Relaxed structures from a DFT study of these cases:
- Mo(CO)6 adsorbed on a full inhibitor layer of butanoic acid (bound by nPrCOOH + OH* → C4H7O2* + H2O; 4.5 per nm²) on amorphous Al2O3 with 7.2 OH per nm²
- the reaction [C4H7O2]* + Mo(CO)6 → [C4H7O2]Mo(CO)5* + CO at a full inhibitor layer of butanoic acid (bound by nPrCOOH + OH* → C4H7O2* + H2O; 4.5 per nm²) on amorphous Al2O3 with 7.2 OH per nm²
- the reaction Mo(CO)6 → Mo(CO)5* + CO at a full inhibitor layer of butanoic acid (bound by nPrCOOH + OH* → C4H7O2* + H2O; 4.5 per nm²) on amorphous Al2O3 with 7.2 OH per nm²
- Mo(CO)6 adsorbed on a full inhibitor layer of butanoic acid (bound by nPrCOOH + OH* → C4H7O2* + H2O; 4.5 per nm²), less one molecule per cell, on amorphous Al2O3 with 7.2 OH per nm²
- the reaction [C4H7O2]* + Mo(CO)6 → [C4H7O2]Mo(CO)5* + CO at a full inhibitor layer of butanoic acid (bound by nPrCOOH + OH* → C4H7O2* + H2O; 4.5 per nm²), less one molecule per cell, on amorphous Al2O3 with 7.2 OH per nm²
- the reaction Mo(CO)6 → Mo(CO)5* + CO at a full inhibitor layer of butanoic acid (bound by nPrCOOH + OH* → C4H7O2* + H2O; 4.5 per nm²), less one molecule per cell, on amorphous Al2O3 with 7.2 OH per nm²

They can include metastable forms and reference structures, such as a clean host or a free molecule. Learned potentials proposed many of the starting structures, and made any amorphous part.

A slab (Al36C26H44MoO72), relaxed in r2SCAN+rVV10 with the first 52 atoms held:
179
Lattice="10.3634 0 0 -0.0736 10.699 0 0 0 32.5" pbc="T T F"
H 0.559 4.656 6
H 9.607 0.713 6.199
H 5.632 10.403 6.731
O 0.467 5.129 6.829
O 9.748 10.666 6.761
H 9.216 6.821 7.071
O 5.081 10.394 7.52
H 5.85 3.325 7.611
H 1.074 0.032 7.696
O 8.667 6.339 7.703
O 9.895 2.857 7.856
O 7.309 9.059 7.923
O 7.394 1.112 8.008
O 5.21 2.731 8.013
O 2.407 3.369 8.13
Al 9.449 4.684 8.081
Al 1.776 5.05 8.104
O 2.843 6.349 8.106
Al 8.641 10.293 8.097
O 1.708 0.529 8.281
Al 1.059 2.227 8.485
Al 5.694 1.061 8.626
O 7.882 4.029 8.639
O 9.609 8.793 8.656
Al 8.473 2.212 8.85
Al 5.698 9.097 8.78
Al 8.071 7.672 8.858
O 3.776 9.044 9.201
Al 3.864 3.176 9.336
O 0.419 4.942 9.326
O 9.387 0.712 9.424
Al 3.141 7.388 9.432
O 4.031 1.361 9.509
O 6.329 7.542 9.528
Al 2.936 10.63 9.5
O 5.972 10.427 9.972
Al 6.879 4.149 10.114
O 0.801 2.328 10.245
O 5.134 4.168 10.174
Al 10.305 8.272 10.16
O 1.593 7.613 10.329
O 9.011 7.104 10.36
O 7.605 2.534 10.503
O 2.728 4.054 10.619
Al 0.226 0.58 10.739
O 4.096 6.629 10.674
Al 0.954 4.024 10.781
O 1.936 10.629 10.955
O 7.274 5.504 11.122
Al 5.875 6.843 11.183
O 9.971 9.604 11.252
Al 4.009 4.947 11.604
Al 5.947 10.121 11.649
Al 8.879 5.949 11.718
O 10.064 4.578 11.955
Al 8.06 1.812 12.095
Al 1.98 7.26 12.067
O 6.395 8.413 12.172
O 9.783 1.315 12.258
O 4.419 10.493 12.485
O 7.006 0.496 12.56
O 2.474 5.643 12.578
O 5.237 5.961 12.615
O 0.262 7.45 12.663
Al 2.552 10.383 12.693
O 4.486 3.58 12.755
Al 10.075 9.165 12.904
O 2.737 8.508 13.042
O 2.299 1.463 13.168
O 7.597 3.12 13.162
O 8.629 5.964 13.553
O 0.872 10.237 13.552
Al 3.478 2.554 13.731
Al 5.986 3.305 13.734
Al 0.463 1.231 13.811
Al 9.716 4.387 13.798
Al 7.07 8.439 13.84
O 8.813 8.636 14.002
Al 5.182 0.163 14.095
O 0.239 2.923 14.35
Al 2.282 5.417 14.325
Al 5.145 6.129 14.314
O 5.014 1.879 14.446
Al 10.002 7.072 14.43
O 0.58 5.546 14.548
O 6.458 9.874 14.742
H 1.625 3.36 14.779
O 2.597 3.719 14.777
O 6.526 7.092 14.81
O 3.538 10.129 14.808
O 5.982 4.651 14.896
O 3.52 6.593 14.852
Al 2.786 8.342 14.911
O 9.143 1.003 15.038
Al 7.562 5.542 15.193
O 0.982 8.104 15.178
O 8.718 4.175 15.327
H 3.024 10.673 15.444
Al 7.807 10.658 15.617
O 1.593 1.024 15.712
Al 9.399 2.618 15.801
O 9.04 6.797 16.016
H 0.689 8.577 15.997
O 6.74 1.002 16.612
O 3.137 8.54 16.697
C 1.369 1.576 16.815
O 8.432 9.589 16.86
O 0.384 2.365 17.02
O 7.517 5.757 17.119
C 8.599 6.394 17.155
O 8.204 2.53 17.272
C 7.081 1.978 17.357
O 0.22 9.424 17.426
O 2.25 6.639 17.509
H 3.31 1.426 17.634
C 2.802 7.723 17.657
C 9.426 9.724 17.696
H 5.351 3.05 17.813
C 2.278 1.277 17.973
H 2.181 0.198 18.141
H 0.426 5.002 18.064
H 5.235 6.578 18.073
H 10.131 7.331 18.284
C 6.097 2.467 18.373
C 9.363 6.573 18.414
H 5.569 1.595 18.764
H 9.302 4.444 18.83
C 10.039 5.25 18.818
H 9.035 0.661 18.914
H 5.901 7.975 18.905
H 7.102 4.233 19.024
C 3.161 8.22 19.048
H 3.656 9.191 18.97
C 9.041 10.271 19.049
H 2.222 3.124 19.068
C 5.385 7.022 19.059
C 1.984 2.069 19.237
H 8.656 6.876 19.194
H 8.029 9.927 19.278
H 0.908 2.036 19.436
C 6.717 3.317 19.475
H 6.05 6.359 19.616
H 2.221 8.356 19.594
C 4.058 7.221 19.776
H 7.581 2.789 19.893
H 3.529 6.266 19.854
H 0.653 10.255 19.87
H 1.098 6.185 20.148
H 4.821 4.105 20.184
C 0.339 5.401 20.178
C 10.01 9.966 20.178
H 3.825 1.543 20.251
C 2.751 1.541 20.44
H 10.046 8.885 20.35
O 5.805 10.399 20.423
H 0.828 4.473 20.482
C 5.73 3.649 20.584
H 2.462 0.511 20.67
H 4.229 7.57 20.799
H 9.97 5.661 20.949
H 5.435 2.754 21.137
H 9.695 1.073 21.314
H 2.569 2.15 21.327
H 6.165 4.349 21.3
C 5.488 10.163 21.495
C 9.615 10.688 21.458
H 8.606 10.405 21.769
H -0.071 10.454 22.28
O 2.063 8.736 22.376
C 3.09 9.083 22.734
O 6.136 6.781 22.979
C 5.694 7.821 23.142
Mo 4.928 9.709 23.413
C 4.269 0.915 23.665
O 3.877 1.976 23.814
C 6.746 10.343 24.131
O 7.819 0 24.551
C 4.359 9.225 25.329
O 4.042 8.95 26.389

A slab (Al36C26H44MoO72), relaxed in r2SCAN+rVV10 with the first 52 atoms held:
179
Lattice="10.3634 0 0 -0.0736 10.699 0 0 0 32.5" pbc="T T F"
H 0.559 4.656 6
H 9.607 0.713 6.199
H 5.632 10.403 6.731
O 0.467 5.129 6.829
O 9.748 10.666 6.761
H 9.216 6.821 7.071
O 5.081 10.394 7.52
H 5.85 3.325 7.611
H 1.074 0.032 7.696
O 8.667 6.339 7.703
O 9.895 2.857 7.856
O 7.309 9.059 7.923
O 7.394 1.112 8.008
O 5.21 2.731 8.013
O 2.407 3.369 8.13
Al 9.449 4.684 8.081
Al 1.776 5.05 8.104
O 2.843 6.349 8.106
Al 8.641 10.293 8.097
O 1.708 0.529 8.281
Al 1.059 2.227 8.485
Al 5.694 1.061 8.626
O 7.882 4.029 8.639
O 9.609 8.793 8.656
Al 8.473 2.212 8.85
Al 5.698 9.097 8.78
Al 8.071 7.672 8.858
O 3.776 9.044 9.201
Al 3.864 3.176 9.336
O 0.419 4.942 9.326
O 9.387 0.712 9.424
Al 3.141 7.388 9.432
O 4.031 1.361 9.509
O 6.329 7.542 9.528
Al 2.936 10.63 9.5
O 5.972 10.427 9.972
Al 6.879 4.149 10.114
O 0.801 2.328 10.245
O 5.134 4.168 10.174
Al 10.305 8.272 10.16
O 1.593 7.613 10.329
O 9.011 7.104 10.36
O 7.605 2.534 10.503
O 2.728 4.054 10.619
Al 0.226 0.58 10.739
O 4.096 6.629 10.674
Al 0.954 4.024 10.781
O 1.936 10.629 10.955
O 7.274 5.504 11.122
Al 5.875 6.843 11.183
O 9.971 9.604 11.252
Al 4.009 4.947 11.604
Al 5.941 10.112 11.64
Al 8.879 5.95 11.719
O 10.065 4.579 11.955
Al 8.047 1.815 12.103
Al 1.982 7.261 12.065
O 6.406 8.418 12.175
O 9.765 1.303 12.263
O 4.412 10.494 12.451
O 6.942 0.528 12.583
O 2.476 5.645 12.576
O 5.237 5.969 12.62
O 0.267 7.45 12.663
Al 2.56 10.389 12.699
O 4.482 3.59 12.756
Al 10.082 9.166 12.903
O 2.74 8.506 13.037
O 2.294 1.474 13.157
O 7.594 3.133 13.16
O 8.63 5.965 13.554
O 0.878 10.238 13.553
Al 3.475 2.556 13.73
Al 5.982 3.32 13.733
Al 0.466 1.231 13.819
Al 9.714 4.388 13.8
Al 7.079 8.441 13.85
Al 5.236 0.193 14.033
O 8.823 8.634 14.003
O 0.233 2.924 14.348
Al 2.284 5.419 14.32
Al 5.144 6.137 14.32
O 5.018 1.891 14.436
Al 10.008 7.075 14.43
O 0.583 5.547 14.55
O 6.47 9.88 14.739
H 1.624 3.363 14.781
O 2.595 3.723 14.778
O 6.528 7.095 14.818
O 3.562 10.148 14.752
O 5.98 4.659 14.902
O 3.516 6.597 14.862
Al 2.798 8.359 14.9
O 9.136 1.003 15.048
Al 7.565 5.547 15.198
O 0.994 8.103 15.184
O 8.715 4.175 15.33
H 3.094 10.674 15.431
Al 7.8 10.665 15.638
O 1.583 1.031 15.694
Al 9.399 2.618 15.81
O 9.043 6.798 16.011
H 0.695 8.603 15.982
O 6.725 1.022 16.608
O 3.169 8.616 16.669
C 1.367 1.577 16.802
O 8.371 9.578 16.888
O 0.391 2.375 17.018
O 7.538 5.752 17.13
C 8.623 6.384 17.156
C 7.06 2.019 17.33
O 8.207 2.525 17.283
O 0.177 9.467 17.413
H 3.307 1.319 17.601
H 5.41 3.25 17.61
O 2.307 6.775 17.631
C 2.866 7.863 17.691
C 9.37 9.653 17.726
C 2.271 1.252 17.955
H 0.474 4.986 18.004
H 5.308 6.744 18.033
H 2.1 0.186 18.148
C 6.032 2.602 18.246
H 10.177 7.315 18.258
C 9.414 6.552 18.398
H 5.383 1.792 18.584
H 6.005 8.215 18.695
H 9.383 4.423 18.826
C 10.113 5.234 18.782
H 3.76 9.42 18.868
H 2.374 3.11 19.031
H 7.171 4.245 18.986
C 5.521 7.271 18.966
C 3.289 8.448 19.03
H 8.629 0.285 19.13
C 8.949 9.959 19.141
C 2.048 2.081 19.21
H 8.726 6.843 19.199
H 0.974 2.139 19.411
C 6.611 3.408 19.402
H 8.082 9.329 19.364
H 6.236 6.662 19.523
H 2.38 8.599 19.622
H 4.765 4.474 19.791
C 4.248 7.512 19.761
H 0.512 10.451 19.924
H 7.328 2.789 19.953
H 1.221 6.185 20.04
H 3.738 6.564 19.955
C 0.46 5.405 20.116
H 3.84 1.396 20.218
H 0.04 8.792 20.206
C 10.028 9.819 20.197
C 5.53 3.921 20.343
O 6.104 0.062 20.375
C 2.772 1.499 20.416
H 0.957 4.481 20.417
H 2.392 0.504 20.66
H 4.492 7.943 20.737
H 5.032 3.105 20.869
H 10.119 5.679 20.907
H 5.948 4.594 21.094
H 2.654 2.134 21.296
C 5.745 10.497 21.449
H 9.199 0.525 21.582
C 9.508 10.199 21.575
H 8.688 9.54 21.876
H 10.285 10.127 22.336
O 2.388 8.92 22.439
O 6.572 7.133 22.81
C 3.419 9.298 22.754
C 6.093 8.146 23.029
Mo 5.253 9.991 23.373
C 4.515 1.159 23.661
O 4.073 2.2 23.815
C 7.131 0.002 24.056
O 8.116 0.408 24.465
C 4.774 9.445 25.297
O 4.512 9.136 26.363

A slab (Al36C26H44MoO72), relaxed in r2SCAN+rVV10 with the first 52 atoms held:
179
Lattice="10.3634 0 0 -0.0736 10.699 0 0 0 32.5" pbc="T T F"
H 0.559 4.656 6
H 9.607 0.713 6.199
H 5.632 10.403 6.731
O 0.467 5.129 6.829
O 9.748 10.666 6.761
H 9.216 6.821 7.071
O 5.081 10.394 7.52
H 5.85 3.325 7.611
H 1.074 0.032 7.696
O 8.667 6.339 7.703
O 9.895 2.857 7.856
O 7.309 9.059 7.923
O 7.394 1.112 8.008
O 5.21 2.731 8.013
O 2.407 3.369 8.13
Al 9.449 4.684 8.081
Al 1.776 5.05 8.104
O 2.843 6.349 8.106
Al 8.641 10.293 8.097
O 1.708 0.529 8.281
Al 1.059 2.227 8.485
Al 5.694 1.061 8.626
O 7.882 4.029 8.639
O 9.609 8.793 8.656
Al 8.473 2.212 8.85
Al 5.698 9.097 8.78
Al 8.071 7.672 8.858
O 3.776 9.044 9.201
Al 3.864 3.176 9.336
O 0.419 4.942 9.326
O 9.387 0.712 9.424
Al 3.141 7.388 9.432
O 4.031 1.361 9.509
O 6.329 7.542 9.528
Al 2.936 10.63 9.5
O 5.972 10.427 9.972
Al 6.879 4.149 10.114
O 0.801 2.328 10.245
O 5.134 4.168 10.174
Al 10.305 8.272 10.16
O 1.593 7.613 10.329
O 9.011 7.104 10.36
O 7.605 2.534 10.503
O 2.728 4.054 10.619
Al 0.226 0.58 10.739
O 4.096 6.629 10.674
Al 0.954 4.024 10.781
O 1.936 10.629 10.955
O 7.274 5.504 11.122
Al 5.875 6.843 11.183
O 9.971 9.604 11.252
Al 4.009 4.947 11.604
Al 5.938 10.112 11.639
Al 8.879 5.95 11.719
O 10.065 4.58 11.955
Al 8.045 1.816 12.104
Al 1.984 7.261 12.065
O 6.407 8.419 12.176
O 9.763 1.302 12.264
O 4.41 10.494 12.451
O 6.932 0.532 12.586
O 2.478 5.645 12.577
O 5.239 5.968 12.619
O 0.269 7.45 12.663
Al 2.559 10.39 12.697
O 4.482 3.59 12.758
Al 10.085 9.165 12.903
O 2.741 8.509 13.037
O 2.296 1.474 13.159
O 7.594 3.134 13.161
O 8.631 5.966 13.553
O 0.879 10.239 13.552
Al 3.477 2.556 13.734
Al 5.983 3.322 13.735
Al 0.467 1.231 13.821
Al 9.715 4.39 13.799
Al 7.082 8.442 13.85
Al 5.247 0.196 14.027
O 8.826 8.633 14.002
O 0.234 2.926 14.346
Al 2.285 5.421 14.323
Al 5.146 6.138 14.318
O 5.021 1.892 14.439
Al 10.01 7.076 14.43
O 0.584 5.549 14.55
O 6.477 9.882 14.741
H 1.624 3.365 14.781
O 2.596 3.724 14.781
O 6.53 7.097 14.817
O 3.578 10.14 14.761
O 5.982 4.661 14.902
O 3.52 6.6 14.859
Al 2.801 8.36 14.9
O 9.138 1.006 15.048
Al 7.566 5.548 15.198
O 0.996 8.106 15.181
O 8.717 4.177 15.329
H 3.122 10.662 15.449
Al 7.805 10.666 15.642
O 1.581 1.031 15.694
Al 9.4 2.621 15.807
O 9.044 6.799 16.012
H 0.7 8.601 15.983
O 6.733 1.017 16.62
O 3.162 8.603 16.675
C 1.367 1.581 16.8
O 8.391 9.579 16.883
O 0.392 2.38 17.015
O 7.537 5.753 17.129
C 8.621 6.386 17.156
C 7.072 2.01 17.346
O 8.211 2.531 17.282
O 0.192 9.463 17.424
H 3.31 1.367 17.604
O 2.296 6.737 17.586
H 5.402 3.204 17.692
C 2.853 7.824 17.677
C 9.385 9.661 17.727
C 2.276 1.266 17.953
H 0.462 4.985 18.019
H 5.295 6.696 18.046
H 2.134 0.195 18.137
C 6.062 2.567 18.299
H 10.173 7.317 18.259
C 9.407 6.558 18.401
H 5.446 1.739 18.655
H 9.365 4.431 18.837
C 10.099 5.239 18.793
H 5.989 8.128 18.79
H 3.749 9.345 18.9
H 2.313 3.123 19.033
H 7.158 4.252 19.011
C 5.483 7.182 19.006
C 3.26 8.377 19.035
H 8.67 0.329 19.111
C 8.957 9.99 19.134
C 2.025 2.082 19.211
H 8.717 6.856 19.196
H 0.95 2.102 19.414
C 6.67 3.376 19.439
H 8.068 9.39 19.351
H 6.172 6.542 19.561
H 2.341 8.532 19.609
C 4.187 7.411 19.768
H 7.454 2.784 19.924
H 3.664 6.461 19.912
H 0.525 10.426 19.943
H 4.79 4.312 19.991
C 0.441 5.412 20.13
H 1.205 6.189 20.055
H 3.843 1.472 20.219
H -0.005 8.785 20.228
C 10.016 9.825 20.206
C 2.772 1.525 20.414
H 0.934 4.487 20.436
O 5.981 10.666 20.375
C 5.633 3.804 20.468
H 2.435 0.512 20.651
H 4.402 7.808 20.765
H 10.099 5.692 20.917
H 5.233 2.948 21.016
H 6.064 4.491 21.198
H 2.625 2.148 21.298
C 5.684 10.417 21.45
H 9.211 0.566 21.572
C 9.485 10.227 21.574
H 8.637 9.597 21.86
H 10.244 10.13 22.35
O 2.308 8.879 22.416
C 3.335 9.254 22.742
O 6.482 7.068 22.86
C 6.004 8.085 23.059
Mo 5.169 9.938 23.374
C 4.444 1.113 23.647
O 4.012 2.159 23.798
C 6.969 10.65 24.064
O 8.029 0.354 24.473
C 4.671 9.409 25.299
O 4.393 9.113 26.365

A slab (Al36C20H44O66), relaxed in r2SCAN+rVV10 with the first 52 atoms held:
166
Lattice="10.3634 0 0 -0.0736 10.699 0 0 0 30" pbc="T T F"
H 0.559 4.656 6
H 9.607 0.713 6.199
H 5.632 10.403 6.731
O 0.467 5.129 6.829
O 9.748 10.666 6.761
H 9.216 6.821 7.071
O 5.081 10.394 7.52
H 5.85 3.325 7.611
H 1.074 0.032 7.696
O 8.667 6.339 7.703
O 9.895 2.857 7.856
O 7.309 9.059 7.923
O 7.394 1.112 8.008
O 5.21 2.731 8.013
O 2.407 3.369 8.13
Al 9.449 4.684 8.081
Al 1.776 5.05 8.104
O 2.843 6.349 8.106
Al 8.641 10.293 8.097
O 1.708 0.529 8.281
Al 1.059 2.227 8.485
Al 5.694 1.061 8.626
O 7.882 4.029 8.639
O 9.609 8.793 8.656
Al 8.473 2.212 8.85
Al 5.698 9.097 8.78
Al 8.071 7.672 8.858
O 3.776 9.044 9.201
Al 3.864 3.176 9.336
O 0.419 4.942 9.326
O 9.387 0.712 9.424
Al 3.141 7.388 9.432
O 4.031 1.361 9.509
O 6.329 7.542 9.528
Al 2.936 10.63 9.5
O 5.972 10.427 9.972
Al 6.879 4.149 10.114
O 0.801 2.328 10.245
O 5.134 4.168 10.174
Al 10.305 8.272 10.16
O 1.593 7.613 10.329
O 9.011 7.104 10.36
O 7.605 2.534 10.503
O 2.728 4.054 10.619
Al 0.226 0.58 10.739
O 4.096 6.629 10.674
Al 0.954 4.024 10.781
O 1.936 10.629 10.955
O 7.274 5.504 11.122
Al 5.875 6.843 11.183
O 9.971 9.604 11.252
Al 4.009 4.947 11.604
Al 5.949 10.112 11.637
Al 8.873 5.945 11.72
O 10.061 4.582 11.953
Al 8.054 1.819 12.107
Al 1.987 7.271 12.062
O 6.423 8.423 12.179
O 9.763 1.279 12.274
O 4.422 10.505 12.433
O 6.927 0.546 12.588
O 2.466 5.649 12.558
O 5.236 5.972 12.618
O 0.291 7.48 12.703
Al 2.574 10.401 12.704
O 4.489 3.594 12.753
Al 10.071 9.185 12.905
O 2.776 8.507 13.017
O 2.287 1.479 13.15
O 7.61 3.147 13.159
O 8.633 5.973 13.556
O 0.894 10.213 13.571
Al 3.475 2.559 13.718
Al 5.992 3.325 13.734
Al 9.69 4.38 13.801
Al 0.465 1.211 13.853
Al 7.087 8.451 13.861
Al 5.267 0.217 14.008
O 8.836 8.645 14.032
O 0.222 2.922 14.334
Al 2.27 5.416 14.293
Al 5.149 6.129 14.319
O 5.022 1.904 14.433
Al 10.03 7.085 14.45
O 0.57 5.53 14.555
H 1.602 3.363 14.743
O 6.481 9.897 14.741
O 3.536 10.197 14.695
O 2.58 3.72 14.756
O 6.527 7.1 14.811
Al 2.851 8.382 14.849
O 5.99 4.66 14.901
O 3.517 6.564 14.86
O 9.146 1.005 15.063
Al 7.568 5.554 15.207
O 1.099 8.007 15.268
H 3.11 0.028 15.352
O 8.708 4.176 15.351
O 1.551 1.024 15.671
Al 7.822 10.655 15.671
Al 9.419 2.624 15.826
O 9.047 6.799 16.023
H 1.137 7.817 16.239
O 6.761 1.064 16.612
O 3.453 8.573 16.558
C 1.423 1.65 16.755
O 0.471 2.466 16.985
O 8.276 9.573 16.969
O 7.472 5.834 17.127
C 8.559 6.465 17.168
H 3.441 1.606 17.294
O 8.273 2.522 17.33
C 7.133 2.001 17.392
C 3.115 7.894 17.609
C 2.482 1.445 17.802
O 2.012 7.36 17.757
H 5.459 3.142 17.887
H 0.55 5.317 17.974
H 2.448 0.378 18.051
C 8.945 9.886 18.07
O 10.11 10.226 18.085
H 5.063 7.327 18.158
C 6.158 2.482 18.42
C 9.3 6.675 18.43
H 9.967 7.534 18.354
C 4.209 7.818 18.644
H 5.565 1.623 18.747
H 9.505 4.526 18.676
C 10.137 5.416 18.736
H 2.258 3.354 18.759
H 4.55 8.844 18.827
C 2.371 2.305 19.053
H 7.253 4.137 19.223
H 8.575 6.825 19.233
H 7.534 8.843 19.276
C 8.101 9.778 19.323
H 7.335 10.563 19.252
H 0.267 2.025 19.489
H 3.318 2.235 19.594
C 6.795 3.217 19.593
H 3.518 6.099 19.72
C 3.846 7.119 19.939
C 1.233 1.886 19.975
H 7.608 2.607 20.001
C 0.4 5.545 20.115
H 1.319 0.828 20.23
H 0.99 6.46 20.176
H 4.959 4.138 20.295
H 1.059 4.703 20.328
H 2.986 7.619 20.394
H 5.89 6.619 20.465
H 9.451 0.18 20.636
H 9.681 9.162 20.631
C 8.88 9.908 20.619
C 5.779 3.528 20.682
H 1.244 2.464 20.902
H 9.995 5.576 20.893
C 5.018 7.108 20.911
H 5.345 2.612 21.093
H 5.311 8.127 21.174
H 6.24 4.076 21.505
H 4.776 6.58 21.834
C 7.99 9.747 21.843
H 7.171 10.472 21.832
H 7.545 8.75 21.88
H 8.551 9.895 22.768

A slab (Al36C26H44MoO72), relaxed in r2SCAN+rVV10 with the first 52 atoms held:
179
Lattice="10.3634 0 0 -0.0736 10.699 0 0 0 32.5" pbc="T T F"
H 0.559 4.656 6
H 9.607 0.713 6.199
H 5.632 10.403 6.731
O 0.467 5.129 6.829
O 9.748 10.666 6.761
H 9.216 6.821 7.071
O 5.081 10.394 7.52
H 5.85 3.325 7.611
H 1.074 0.032 7.696
O 8.667 6.339 7.703
O 9.895 2.857 7.856
O 7.309 9.059 7.923
O 7.394 1.112 8.008
O 5.21 2.731 8.013
O 2.407 3.369 8.13
Al 9.449 4.684 8.081
Al 1.776 5.05 8.104
O 2.843 6.349 8.106
Al 8.641 10.293 8.097
O 1.708 0.529 8.281
Al 1.059 2.227 8.485
Al 5.694 1.061 8.626
O 7.882 4.029 8.639
O 9.609 8.793 8.656
Al 8.473 2.212 8.85
Al 5.698 9.097 8.78
Al 8.071 7.672 8.858
O 3.776 9.044 9.201
Al 3.864 3.176 9.336
O 0.419 4.942 9.326
O 9.387 0.712 9.424
Al 3.141 7.388 9.432
O 4.031 1.361 9.509
O 6.329 7.542 9.528
Al 2.936 10.63 9.5
O 5.972 10.427 9.972
Al 6.879 4.149 10.114
O 0.801 2.328 10.245
O 5.134 4.168 10.174
Al 10.305 8.272 10.16
O 1.593 7.613 10.329
O 9.011 7.104 10.36
O 7.605 2.534 10.503
O 2.728 4.054 10.619
Al 0.226 0.58 10.739
O 4.096 6.629 10.674
Al 0.954 4.024 10.781
O 1.936 10.629 10.955
O 7.274 5.504 11.122
Al 5.875 6.843 11.183
O 9.971 9.604 11.252
Al 4.009 4.947 11.604
Al 8.873 5.95 11.722
Al 5.951 10.122 11.652
O 10.051 4.575 11.947
Al 8.067 1.81 12.097
Al 1.976 7.27 12.065
O 6.41 8.425 12.195
O 9.781 1.282 12.272
O 2.455 5.645 12.543
O 4.426 10.493 12.493
O 6.993 0.51 12.569
O 5.234 5.964 12.61
O 4.503 3.578 12.743
O 0.267 7.465 12.682
Al 2.558 10.379 12.683
Al 10.058 9.174 12.906
O 2.766 8.507 13.029
O 2.304 1.444 13.157
O 7.622 3.131 13.161
O 8.619 5.962 13.559
O 0.889 10.2 13.567
Al 3.483 2.546 13.701
Al 6.001 3.301 13.736
Al 0.464 1.195 13.845
Al 9.673 4.362 13.789
Al 7.079 8.473 13.879
O 8.83 8.637 14.043
Al 5.202 0.175 14.1
O 0.235 2.911 14.314
Al 2.256 5.399 14.275
Al 5.15 6.12 14.308
O 5.014 1.886 14.437
Al 10.013 7.068 14.443
O 0.557 5.514 14.538
H 1.587 3.349 14.69
O 2.572 3.706 14.72
O 3.51 6.537 14.831
O 6.513 7.108 14.813
O 6.49 9.926 14.793
O 3.557 10.127 14.833
O 5.993 4.652 14.886
Al 2.831 8.351 14.878
O 9.194 0.988 15.093
Al 7.567 5.543 15.201
O 1.07 8.001 15.232
O 8.711 4.157 15.346
H 3.06 0.001 15.398
Al 7.887 0.026 15.726
O 1.609 1.017 15.667
Al 9.473 2.629 15.832
O 9.047 6.797 16.042
H 1.115 7.698 16.191
O 6.796 1.232 16.597
O 3.362 8.344 16.649
C 1.554 1.75 16.691
O 0.577 2.528 16.935
O 7.451 5.81 17.099
O 8.297 9.752 17.126
H 3.467 2.408 17.153
C 8.549 6.428 17.173
O 8.426 2.509 17.378
C 2.966 7.383 17.432
C 7.264 2.048 17.469
O 1.789 7 17.477
H 3.154 0.745 17.623
C 2.723 1.752 17.628
H 4.928 6.636 17.707
H 5.813 10.165 17.724
H 6.056 8.466 17.866
H 0.341 5.029 18.072
H 3.793 4.619 18.301
C 4.018 6.755 18.302
C 7.767 9.607 18.318
H 10.006 7.363 18.413
C 6.272 9.414 18.371
C 9.255 6.577 18.461
H 6.167 3.476 18.555
H 9.152 4.427 18.63
H 5.532 1.829 18.666
C 6.447 2.421 18.66
C 9.899 5.208 18.788
C 2.405 2.217 19.038
H 1.98 3.221 18.991
C 3.605 5.459 18.979
H 2.529 5.481 19.148
H 4.262 7.498 19.066
H 8.514 6.818 19.225
H 3.578 9.409 19.171
H 0.452 1.31 19.326
O 8.48 9.614 19.322
H 4.271 0.316 19.504
H 3.341 2.307 19.596
H 1.805 0.249 19.722
C 1.453 1.281 19.764
C 5.684 9.483 19.774
C 4.246 9.973 19.822
H 7.732 1.237 19.926
C 7.259 2.223 19.954
H 8.077 2.946 19.975
C 0.059 5.136 20.213
H 5.417 5.249 20.168
C 4.331 5.258 20.3
H 5.781 8.515 20.274
H 0.524 4.164 20.395
H 0.804 5.907 20.409
H 6.292 10.174 20.357
O 1.467 8.333 20.713
H 1.369 1.562 20.812
H 4.038 4.325 20.781
H 3.85 9.922 20.837
H 9.618 5.249 20.939
H 4.096 6.073 20.991
C 0.399 8.673 20.956
H 5.577 1.642 21.203
C 6.408 2.352 21.207
H 5.996 3.355 21.305
C 8.066 7.404 21.615
Mo 8.9 9.26 21.6
O 7.504 6.41 21.754
C 9.506 0.505 21.934
H 7.006 2.156 22.097
O 9.705 1.58 22.284
C 7.164 9.79 22.511
O 6.231 10.036 23.133
C 9.552 8.877 23.402
O 9.948 8.643 24.458
C 7.748 1.777 25.054
O 8.377 0.854 25.201
